Relaxed structures from a DFT study of these cases:
- a Zn vacancy near the interface of amorphous HfO2 on amorphous InGaZn4O7
- a Zn vacancy with added H near the interface of amorphous HfO2 on amorphous InGaZn4O7

They can include metastable forms and reference structures, such as a clean host or a free molecule. Learned potentials proposed many of the starting structures, and made any amorphous part.

A periodic cell (Ga11HHf40In11O157Zn43, charge -1), relaxed in r2SCAN:
263
Lattice="11 0 0 0 11 0 0 0 26.5684" pbc="T T T"
O 4.364 8.593 0.133
O 10.936 7.085 0.542
O 2.935 6.448 0.656
In 1.462 2.482 0.842
O 6.745 8.941 0.919
O 9.703 9.466 0.882
Zn 7.323 7.081 1.111
Zn 0.144 10.754 1.057
O 6.159 5.516 1.322
Zn 5.884 1.767 1.423
O 1.268 4.447 1.465
Zn 2.854 8.336 1.469
O 1.845 9.93 1.508
O 5.152 10.953 1.515
In 7.971 10.48 1.583
O 10.85 1.546 2.025
Zn 4.414 5.997 1.979
Zn 3.313 0.033 2.155
Zn 10.164 7.9 2.177
O 7.788 1.412 2.308
O 2.617 1.836 2.477
Zn 5.52 9.113 2.525
O 5.392 3.203 2.592
O 8.89 4.089 2.676
Zn 6.913 4.333 2.702
Ga 9.289 2.324 2.783
O 8.42 7.228 2.761
O 4.223 7.768 2.89
Zn 1.458 5.143 3.215
O 3.442 5.385 3.611
O 0.119 6.5 3.626
O 7.039 9.935 3.584
Zn 0.975 1.816 3.718
In 3.729 3.187 3.756
O 10.263 9.157 3.907
O 3.997 10.547 4.001
In 9.038 5.692 4.105
Zn 5.788 0.223 4.391
O 1.709 3.503 4.443
O 9.956 1.842 4.52
Zn 8.22 8.695 4.47
O 7.085 4.851 4.625
O 2.197 8.322 4.596
Ga 3.608 6.983 4.655
Ga 0.403 7.936 4.761
Zn 10.156 10.906 4.767
O 5.021 2.024 5.041
O 1.278 0.275 5.094
Ga 2.748 10.007 5.167
Zn 6.36 3.334 5.481
O 8.288 7.175 5.63
O 5.074 7.373 5.703
O 10.072 4.941 5.822
Zn 1.078 4.684 5.94
Zn 9.566 3.063 6.096
Zn 6.518 6.107 6.099
O 8.92 10.322 6.139
O 2.446 6.063 6.284
O 6.026 10.836 6.39
Ga 1.186 1.337 6.645
O 0.124 7.898 6.572
O 7.778 2.388 6.717
Zn 5.394 8.971 6.736
Zn 4.695 1.306 6.803
O 5.279 4.441 6.848
Ga 7.724 0.471 6.932
O 0.469 2.985 6.924
O 3.309 9.481 6.886
In 9.45 6.558 7.297
O 2.856 1.13 7.391
Zn 2.027 7.701 7.507
Zn 10.278 9.516 7.467
O 0.066 0.317 7.694
Zn 3.719 5.274 7.654
O 7.582 5.531 7.881
O 6.362 8.352 8.344
In 6.54 3.652 8.409
Ga 2.698 10.48 8.467
O 5.213 1.979 8.561
Zn 0.583 3.79 8.746
O 10.552 5.417 8.677
O 9.439 8.278 8.749
O 7.737 0.252 8.75
O 1.44 9.138 8.811
O 3.434 6.962 8.878
O 2.509 4.211 9.005
Zn 3.307 2.426 9.271
Ga 0.234 0.846 9.461
In 6.69 6.447 9.548
Zn 4.666 8.371 9.461
Zn 5.833 0.477 9.619
O 4.226 10.266 9.594
O 2.049 0.787 9.821
O 5.332 4.878 9.834
In 7.857 9.292 9.793
O 10.643 2.504 9.879
Zn 8.302 1.402 10.394
O 7.338 3.11 10.394
Ga 10.199 5.87 10.39
O 10.131 10.733 10.357
In 2.727 5.833 10.539
In 0.221 8.891 10.537
O 8.371 6.096 10.843
O 6.099 7.994 10.847
O 0.684 6.868 10.889
O 4 2.144 11.098
O 7.041 10.918 11.11
Zn 5.456 3.506 11.264
O 9.068 8.75 11.53
In 3.33 10.982 11.529
Zn 8.348 4.247 11.637
O 10.332 4.529 11.697
Zn 10.791 2.636 11.845
O 1.586 9.845 11.952
O 2.121 4.61 12.179
O 3.79 6.743 12.155
Zn 9.321 10.601 12.183
O 9.101 1.604 12.271
Zn 2.718 2.716 12.471
Zn 8.237 7.324 12.514
Ga 5.125 7.937 12.496
O 4.738 9.747 12.534
H 1.727 7.889 12.732
Zn 6.38 10.766 12.933
Zn 0.475 5.56 12.995
O 5.152 4.02 13.123
O 0.984 1.858 13.176
O 3.732 0.96 13.48
Zn 3.538 5.249 13.492
O 6.5 7.067 13.451
O 1.39 7.445 13.529
Zn 1.015 10.865 13.546
O 8.16 4.125 13.584
O 6.551 1.595 13.762
Ga 8.265 2.282 13.822
O 9.613 6.655 13.785
O 10.181 10.067 13.843
Zn 6.441 5.086 14.047
Zn 10.655 8.217 14.264
O 7.191 9.623 14.316
O 3.007 3.262 14.446
Hf 4.847 2.293 14.647
Zn 4.072 10.369 14.639
O 10.979 4.4 14.673
O 4.496 8.408 14.783
O 2.061 10.049 15.024
Hf 1.174 2.872 15.092
O 9.268 1.528 15.159
O 3.081 5.962 15.298
Hf 2.539 7.908 15.335
Hf 9.286 5.339 15.354
Hf 8.779 10.358 15.397
Hf 6.53 7.917 15.507
O 7.288 5.964 15.632
O 5.234 3.9 15.918
O 4.811 0.788 16.049
O 0.598 7.744 15.983
O 8.525 8.356 16.096
O 8.264 3.812 16.238
O 0.776 1.367 16.274
O 10.373 9.979 16.549
O 7.611 0.437 16.643
O 1.965 3.611 16.867
Hf 3.53 4.891 16.985
O 5.285 6.546 16.97
O 5.915 9.103 17.047
Hf 1.351 10.468 17.008
O 2.862 8.814 17.146
Hf 8.825 2.1 17.197
O 9.791 6.036 17.166
Hf 6.646 4.693 17.375
Hf 10.199 8.036 17.445
Hf 5.862 0.097 17.693
O 10.265 3.515 18.08
Hf 4.45 7.958 18.162
O 2.146 0.731 18.302
O 10.131 0.978 18.341
O 7.273 2.818 18.289
Hf 0.985 2.341 18.401
O 4.887 4.243 18.431
O 2.995 6.273 18.362
O 0.471 9.35 18.59
O 7.653 5.826 18.749
O 8.821 8.645 18.915
O 4.667 9.91 18.936
O 7.406 0.217 19.107
O 5.103 1.509 19.224
Hf 9.555 5.127 19.188
O 0.266 6.826 19.294
O 2.245 3.771 19.368
Hf 9.29 10.615 19.599
O 5.6 7.44 19.806
Hf 4.157 3.236 20.043
Hf 1.809 5.651 20.114
Hf 7.164 1.986 20.332
Hf 7.644 7.688 20.265
O 8.622 3.631 20.366
Hf 1.051 8.765 20.396
O 0.585 1.982 20.464
O 2.376 10.291 20.632
Hf 4.324 10.973 20.557
O 10.903 4.687 20.747
O 2.694 7.562 20.693
O 8.933 1.122 20.876
O 8.94 6.397 20.937
O 10.831 10.318 21.033
O 5.862 3.428 21.098
O 3.322 1.676 21.176
O 3.586 5.035 21.201
O 8.306 9.497 21.293
O 6.111 0.523 21.467
Hf 10.009 2.735 21.529
Hf 4.665 7.329 21.659
Hf 1.55 0.755 21.805
O 4.697 9.412 21.86
O 6.687 7.944 22.144
O 10.925 7.939 22.05
O 1.38 5.888 22.323
Hf 10.172 5.882 22.482
O 7.795 2.509 22.673
O 5.721 5.861 22.668
Hf 6.57 10.004 22.696
O 10.813 1.142 22.931
O 1.706 3.203 22.92
Hf 9.883 9.836 22.858
Hf 6.501 4.037 22.981
O 1.52 9.692 23.014
Hf 2.926 4.634 23.132
O 10.275 3.913 23.192
O 8.251 5.456 23.448
O 3.564 7.284 23.37
Hf 1.531 7.673 23.441
O 4.592 3.445 23.629
O 8.262 10.851 23.554
O 2.346 0.953 23.77
O 8.83 8.222 23.767
Hf 7.08 7.053 24.09
O 5.695 0.571 24.25
Hf 0.501 2.449 24.476
O 10.947 6.702 24.471
O 6.044 8.871 24.498
Hf 7.73 1.473 24.642
O 2.445 5.645 24.846
O 10.716 9.684 24.776
Hf 4.033 1.845 24.853
Zn 9.104 4.112 24.892
O 7.149 3.546 24.984
Hf 1.797 10.405 24.992
O 9.516 2.07 25.101
O 5.576 6.094 25.268
O 2.112 8.387 25.27
Hf 3.886 7.137 25.475
O 2.36 2.893 25.564
Hf 9.83 8.071 25.643
O 10.951 4.092 25.725
O 3.626 10.995 25.769
O 8.161 6.987 25.908
O 0.793 0.861 26.053
Hf 5.534 10.159 26.065
O 7.266 0.361 26.316
Zn 5.879 4.372 26.276
O 5.061 2.581 26.387
Hf 1.075 5.614 26.396

A periodic cell (Ga11HHf40In11O157Zn43, charge +2, net moment 1 μB), relaxed in r2SCAN:
263
Lattice="11 0 0 0 11 0 0 0 26.5684" pbc="T T T"
O 4.394 8.592 0.151
O 10.971 7.063 0.537
O 2.969 6.447 0.687
In 1.468 2.449 0.889
O 6.763 8.915 0.948
O 9.745 9.421 0.909
Zn 7.345 7.06 1.091
Zn 0.175 10.722 1.06
O 6.19 5.5 1.323
Zn 5.923 1.744 1.466
O 1.3 4.419 1.507
Zn 2.886 8.312 1.514
O 1.892 9.916 1.465
O 5.186 10.946 1.508
In 8.01 10.437 1.591
O 10.864 1.494 2.042
Zn 4.435 5.938 1.999
Zn 3.35 0.005 2.167
Zn 10.205 7.836 2.191
O 7.788 1.369 2.284
O 2.625 1.779 2.512
Zn 5.528 9.089 2.529
O 5.366 3.203 2.56
O 8.896 4.027 2.66
Zn 6.922 4.297 2.696
O 8.447 7.145 2.747
Ga 9.293 2.263 2.78
O 4.261 7.716 2.914
Zn 1.484 5.086 3.276
O 3.472 5.317 3.615
O 7.073 9.878 3.614
O 0.106 6.425 3.671
Zn 0.969 1.722 3.756
In 3.737 3.117 3.783
O 10.221 9.066 4.004
O 4.011 10.47 4.016
In 9.064 5.588 4.104
Zn 8.175 8.485 4.319
Zn 5.81 0.073 4.497
O 9.901 1.741 4.517
O 1.706 3.408 4.481
O 2.179 8.267 4.548
O 7.102 4.781 4.621
Ga 3.606 6.94 4.647
Ga 0.404 7.85 4.825
Zn 10.081 10.814 4.822
O 5.082 1.908 5.003
O 1.251 0.212 5.135
Ga 2.719 9.942 5.148
Zn 6.39 3.242 5.448
O 8.282 7.089 5.618
O 5.034 7.345 5.777
O 10.025 4.817 5.868
Zn 1.01 4.524 5.963
Zn 9.526 2.92 6.103
O 2.36 5.956 6.131
Zn 6.469 6.042 6.084
O 9.088 10.45 6.45
O 6.058 10.725 6.545
Ga 1.177 1.22 6.715
O 5.279 4.344 6.749
O 0.193 7.804 6.655
Zn 4.699 1.274 6.779
O 7.75 2.332 6.798
Zn 5.266 8.88 6.949
O 3.214 9.436 6.885
O 0.344 2.803 6.996
Ga 7.716 0.454 7.095
In 9.376 6.404 7.284
O 2.88 1.156 7.421
Zn 3.639 5.099 7.373
Zn 2.066 7.522 7.504
Zn 10.331 9.354 7.542
O 0.537 10.897 7.899
O 7.42 5.597 7.96
In 6.535 3.657 8.381
O 5.227 2 8.498
Ga 2.631 10.453 8.457
O 3.541 6.678 8.611
O 9.424 8.047 8.74
O 6.186 8.324 8.74
Zn 0.438 3.752 8.826
O 2.415 4.083 8.849
O 10.53 5.468 8.769
O 7.75 0.2 8.98
Zn 3.275 2.354 9.139
O 2.003 8.782 9.178
Zn 5.782 0.414 9.465
O 4.249 10.287 9.465
Ga 0.268 0.64 9.629
Zn 4.183 8.348 9.616
In 7.96 9.169 9.599
In 6.345 6.401 9.669
O 10.571 2.287 9.829
O 2.083 0.631 9.938
O 5.237 4.626 9.908
O 7.477 3.362 10.317
In 3.32 5.43 10.338
Ga 9.946 6.216 10.323
Zn 8.023 1.543 10.537
O 10.439 10.259 10.495
O 8.103 6.405 10.902
In 1.002 8.845 10.947
O 4.7 7.075 11.04
O 3.75 2.357 11.063
O 6.202 1.01 11.273
Zn 5.597 3.066 11.346
In 3.667 0.249 11.5
O 10.29 4.661 11.492
O 10.92 7.232 11.474
Zn 8.316 4.5 11.636
O 7.887 9.366 11.644
Zn 10.589 2.745 11.736
O 2.34 4.885 12.115
Zn 9.377 10.583 12.082
O 9.027 1.552 12.238
O 4.862 9.671 12.161
O 1.812 10.256 12.336
Zn 2.487 2.859 12.366
O 2.598 7.695 12.4
Zn 7.948 7.633 12.594
Zn 0.541 5.656 12.722
Ga 4.633 7.969 12.742
Zn 6.446 10.68 12.744
H 2.238 9.63 12.944
O 0.837 2.097 13.065
O 5.18 3.973 13.126
O 6.191 7.079 13.447
O 3.9 0.899 13.53
O 8.198 4.181 13.548
O 1.636 7.463 13.514
Zn 3.549 5.027 13.705
O 10.154 10.053 13.748
Ga 8.284 2.334 13.826
O 9.272 6.894 13.83
Zn 0.814 0.216 13.94
O 6.627 1.615 13.976
Zn 6.44 5.122 13.986
Zn 10.675 8.195 14.064
O 7.107 9.61 14.294
O 2.945 3.224 14.358
O 10.993 4.618 14.504
Hf 4.886 2.283 14.666
O 4.339 8.461 14.657
Zn 3.99 10.449 14.847
Hf 1.116 3.014 15.049
O 9.329 1.582 15.143
O 2.04 9.937 15.071
Hf 9.271 5.435 15.275
Hf 8.697 10.376 15.326
O 3.097 5.927 15.356
Hf 2.444 7.861 15.496
Hf 6.448 7.93 15.491
O 7.236 5.989 15.598
O 0.922 1.186 15.745
O 0.471 7.659 15.812
O 5.147 3.932 15.962
O 4.748 0.846 16.141
O 8.28 3.872 16.201
O 8.385 8.446 16.16
O 10.346 9.971 16.414
O 7.594 0.475 16.587
O 1.873 3.599 16.845
O 5.748 9.17 16.946
O 5.272 6.621 16.972
Hf 1.278 10.534 16.979
Hf 8.807 2.138 17.149
Hf 3.488 4.845 17.079
O 9.747 6.092 17.149
Hf 6.638 4.741 17.338
O 2.747 8.841 17.267
Hf 10.082 8.101 17.36
Hf 5.863 0.129 17.691
O 10.249 3.556 18.056
O 2.051 0.895 18.157
O 10.204 1.014 18.222
O 7.263 2.857 18.249
Hf 4.43 7.995 18.198
O 2.985 6.32 18.353
Hf 0.938 2.454 18.547
O 4.909 4.291 18.473
O 0.299 9.454 18.577
O 7.641 5.851 18.76
O 8.784 8.661 18.89
O 7.474 0.257 19.04
O 4.723 9.934 18.968
O 5.128 1.531 19.238
Hf 9.539 5.16 19.187
O 2.305 3.846 19.334
O 0.328 6.903 19.33
Hf 9.358 10.626 19.55
O 5.607 7.46 19.804
Hf 4.194 3.265 20.073
Hf 1.829 5.707 20.142
Hf 7.197 1.993 20.261
O 8.629 3.651 20.348
Hf 7.655 7.691 20.256
Hf 1.049 8.779 20.323
O 0.601 2.028 20.518
O 2.384 10.329 20.547
Hf 4.352 10.994 20.579
O 10.924 4.711 20.725
O 2.72 7.611 20.698
O 8.974 1.143 20.817
O 8.959 6.41 20.955
O 10.868 10.348 21.031
O 5.91 3.415 21.109
O 3.327 1.696 21.181
O 3.643 5.087 21.195
O 8.348 9.513 21.269
O 6.17 0.534 21.443
Hf 9.977 2.757 21.572
Hf 4.696 7.35 21.656
Hf 1.569 0.732 21.815
O 4.705 9.438 21.891
O 10.976 7.98 22.023
O 6.707 7.97 22.133
O 1.413 5.916 22.318
Hf 10.227 5.918 22.489
O 7.915 2.546 22.7
O 5.796 5.869 22.655
Hf 6.609 10.017 22.675
Hf 9.912 9.817 22.835
O 10.853 1.182 22.95
O 1.808 3.282 23.019
Hf 6.548 4.037 22.954
O 1.587 9.745 23.004
O 10.35 3.95 23.196
Hf 3.023 4.726 23.153
O 3.589 7.201 23.364
Hf 1.575 7.72 23.411
O 8.289 5.41 23.51
O 4.655 3.473 23.644
O 8.306 10.844 23.551
O 8.881 8.183 23.727
O 2.385 0.985 23.775
Hf 7.109 7.068 24.083
O 5.748 0.605 24.233
O 0.008 6.722 24.442
Hf 0.592 2.474 24.487
O 6.085 8.878 24.493
Hf 7.757 1.424 24.661
Hf 4.056 1.849 24.812
O 10.764 9.66 24.753
Zn 9.147 4.085 24.853
O 2.501 5.615 24.908
O 7.168 3.504 25.008
Hf 1.838 10.417 25.004
O 9.539 2.133 25.11
O 2.182 8.402 25.237
O 5.613 6.101 25.263
Hf 3.905 7.132 25.5
Hf 9.882 8.052 25.633
O 3.682 0.011 25.748
O 2.454 2.848 25.658
O 0.014 4.08 25.728
O 8.19 7.006 25.896
O 0.803 0.859 26.044
Hf 5.566 10.141 26.072
O 7.334 0.29 26.297
Zn 5.931 4.413 26.27
O 5.226 2.585 26.364
Hf 1.128 5.584 26.444

A periodic cell (Ga11HHf40In11O157Zn43, charge +2, net moment 1 μB), relaxed in r2SCAN:
263
Lattice="11 0 0 0 11 0 0 0 26.5684" pbc="T T T"
O 4.388 8.606 0.175
O 10.984 7.073 0.524
O 2.991 6.438 0.675
In 1.502 2.438 0.897
O 6.787 8.918 0.921
O 9.752 9.434 0.884
Zn 7.344 7.048 1.065
Zn 0.207 10.713 1.065
O 6.196 5.487 1.31
Zn 5.892 1.755 1.466
O 1.317 4.411 1.511
Zn 2.884 8.299 1.51
O 5.185 10.932 1.54
O 1.873 9.885 1.598
In 8.012 10.457 1.56
O 10.878 1.492 2.046
Zn 4.44 5.912 1.99
Zn 10.207 7.843 2.172
Zn 3.355 10.978 2.214
O 7.789 1.369 2.287
O 2.64 1.766 2.525
Zn 5.548 9.073 2.496
O 5.375 3.201 2.608
O 8.905 4.011 2.653
Zn 6.931 4.286 2.678
O 8.456 7.135 2.728
Ga 9.3 2.247 2.778
O 4.287 7.704 2.914
Zn 1.488 5.069 3.283
O 3.466 5.318 3.631
O 7.078 9.87 3.605
Zn 0.976 1.694 3.75
O 0.106 6.402 3.674
In 3.74 3.105 3.801
O 10.218 9.046 4.002
In 9.066 5.573 4.078
O 4.006 10.449 4.063
Zn 8.171 8.469 4.292
Zn 5.81 0.049 4.494
O 9.892 1.709 4.523
O 1.707 3.384 4.49
O 7.111 4.766 4.624
Ga 3.634 6.953 4.616
O 2.18 8.235 4.573
Ga 0.399 7.83 4.818
Zn 10.055 10.786 4.833
O 5.085 1.879 5.022
O 1.236 0.178 5.123
Ga 2.704 9.916 5.17
Zn 6.388 3.221 5.42
O 8.268 7.079 5.604
O 10.008 4.78 5.849
O 5.017 7.315 5.809
Zn 0.996 4.498 5.963
Zn 9.508 2.887 6.096
Zn 6.47 6.02 6.07
O 2.32 5.925 6.185
O 9.051 10.397 6.465
O 6.032 10.682 6.557
Ga 1.172 1.197 6.689
O 0.156 7.777 6.651
Zn 4.699 1.246 6.791
O 7.734 2.298 6.803
O 5.279 4.323 6.755
O 3.172 9.381 6.918
O 0.335 2.775 6.993
Zn 5.245 8.857 6.971
Ga 7.684 0.419 7.104
In 9.371 6.368 7.233
O 2.87 1.11 7.395
Zn 3.648 5.103 7.356
Zn 2.056 7.497 7.51
Zn 10.301 9.304 7.539
O 0.496 10.865 7.856
O 7.418 5.585 7.969
In 6.525 3.63 8.374
O 5.208 1.972 8.519
Ga 2.584 10.424 8.459
O 3.564 6.673 8.635
O 10.562 5.475 8.725
Zn 0.429 3.742 8.801
O 9.418 7.954 8.816
O 6.17 8.326 8.803
O 2.403 4.045 8.884
O 7.703 0.178 8.984
Zn 3.247 2.297 9.147
O 1.928 8.748 9.209
Zn 5.731 0.398 9.538
Ga 0.193 0.663 9.549
O 4.181 10.273 9.51
In 7.972 9.177 9.63
In 6.315 6.391 9.659
Zn 4.154 8.337 9.674
O 10.457 2.293 9.755
O 2.002 0.662 9.871
O 5.24 4.613 9.937
Ga 9.854 6.268 10.191
O 7.491 3.363 10.29
In 3.314 5.389 10.327
O 10.301 10.308 10.421
Zn 8.052 1.546 10.504
O 8.076 6.412 10.908
In 0.931 9.028 10.96
O 3.761 2.27 11.072
O 4.596 7.05 11.128
O 6.268 1.03 11.293
Zn 5.604 3.01 11.354
O 10.282 4.706 11.404
O 10.825 7.318 11.432
In 3.559 0.157 11.556
Zn 10.553 2.736 11.648
Zn 8.305 4.501 11.609
O 7.917 9.367 11.672
O 2.342 4.915 12.144
O 4.934 9.657 12.127
Zn 9.36 10.629 12.114
O 9.022 1.581 12.25
Zn 2.506 2.845 12.331
H 10.307 7.253 12.293
O 1.788 10.285 12.281
O 2.471 7.786 12.534
Zn 7.956 7.674 12.626
Zn 0.507 5.31 12.79
Ga 4.735 7.993 12.779
Zn 6.426 10.755 12.806
O 0.817 2.176 12.963
O 5.188 3.945 13.128
O 8.225 4.209 13.523
O 6.271 7.083 13.45
O 3.976 0.817 13.552
O 1.693 7.445 13.565
Zn 3.574 4.94 13.747
O 9.48 6.906 13.683
O 10.151 10.052 13.76
Zn 0.986 0.003 13.866
Ga 8.33 2.366 13.86
Zn 6.454 5.109 13.949
O 6.67 1.647 14.027
O 2.922 3.132 14.335
O 7.124 9.646 14.325
Zn 10.626 8.302 14.435
O 10.954 4.551 14.528
Hf 4.888 2.244 14.692
O 4.375 8.386 14.668
Zn 3.969 10.381 14.857
Hf 1.056 2.861 14.977
O 2.081 9.759 15.134
O 9.421 1.649 15.174
Hf 9.267 5.449 15.298
O 3.089 5.834 15.359
Hf 8.727 10.368 15.356
Hf 6.475 7.928 15.529
O 1.022 1.006 15.586
O 7.254 5.982 15.555
Hf 2.538 7.773 15.68
O 0.569 7.55 15.935
O 5.094 3.903 15.973
O 8.476 8.376 16.077
O 4.755 0.818 16.159
O 8.293 3.882 16.18
O 10.408 9.862 16.402
O 7.63 0.491 16.578
O 1.776 3.501 16.771
O 5.333 6.692 16.955
O 5.809 9.194 16.975
Hf 1.324 10.507 16.998
Hf 3.393 4.728 17.099
Hf 8.807 2.163 17.178
O 9.746 6.069 17.162
Hf 6.61 4.753 17.333
O 2.809 8.902 17.365
Hf 10.161 8.052 17.483
Hf 5.897 0.157 17.711
O 2.062 0.936 18.107
O 10.221 3.547 18.083
O 10.252 1.007 18.156
O 2.954 6.363 18.183
Hf 4.491 8.012 18.243
O 7.262 2.911 18.256
Hf 0.924 2.466 18.544
O 4.891 4.336 18.462
O 0.309 9.508 18.628
O 7.615 5.842 18.721
O 8.761 8.708 18.838
O 7.523 0.332 19.029
O 4.794 9.957 18.999
O 5.145 1.563 19.234
O 2.333 3.926 19.187
Hf 9.483 5.151 19.195
O 0.333 6.988 19.256
Hf 9.394 10.655 19.551
O 5.647 7.475 19.829
Hf 4.206 3.309 20.079
Hf 1.822 5.754 20.094
Hf 7.211 2.029 20.314
Hf 7.674 7.785 20.293
O 8.63 3.692 20.373
Hf 1.097 8.843 20.363
O 0.632 2.085 20.514
O 2.407 10.393 20.521
Hf 4.368 0.047 20.577
O 2.785 7.632 20.574
O 10.945 4.764 20.686
O 9.021 1.189 20.789
O 8.981 6.472 20.895
O 10.901 10.409 21.046
O 5.908 3.474 21.097
O 3.334 1.753 21.166
O 3.587 5.073 21.161
O 8.406 9.546 21.231
O 6.18 0.568 21.445
Hf 10.002 2.794 21.584
Hf 4.702 7.423 21.679
Hf 1.586 0.779 21.83
O 4.685 9.499 21.905
O 10.975 8.03 22.019
O 6.71 8.056 22.155
O 1.417 5.984 22.276
Hf 10.21 5.957 22.471
O 7.878 2.564 22.637
O 5.761 5.924 22.635
Hf 9.886 9.883 22.83
Hf 6.543 10.101 22.768
O 10.852 1.217 22.929
O 1.764 3.316 22.999
Hf 6.566 4.1 22.967
O 1.667 9.752 22.966
Hf 2.993 4.742 23.135
O 10.316 4.004 23.188
O 3.564 7.26 23.35
O 8.273 5.514 23.402
Hf 1.544 7.745 23.447
O 8.287 10.913 23.528
O 4.643 3.515 23.642
O 2.373 1.029 23.772
O 8.846 8.279 23.757
Hf 7.108 7.1 24.082
O 5.73 0.589 24.217
O 10.962 6.742 24.418
Hf 0.568 2.493 24.504
O 6.021 8.886 24.518
Hf 7.773 1.513 24.672
O 10.805 9.664 24.705
Hf 4.072 1.911 24.863
Zn 9.158 4.161 24.889
O 2.468 5.675 24.875
O 7.214 3.589 24.954
Hf 1.862 10.447 24.971
O 9.563 2.1 25.089
O 5.61 6.121 25.253
O 2.18 8.435 25.261
Hf 3.916 7.163 25.489
O 2.413 2.9 25.643
Hf 9.878 8.083 25.625
O 10.99 4.114 25.73
O 3.671 0.035 25.76
O 8.212 6.991 25.879
O 0.833 0.851 26.062
Hf 5.549 10.173 26.089
Zn 5.93 4.387 26.247
O 7.313 0.331 26.285
O 5.171 2.567 26.376
Hf 1.138 5.583 26.453
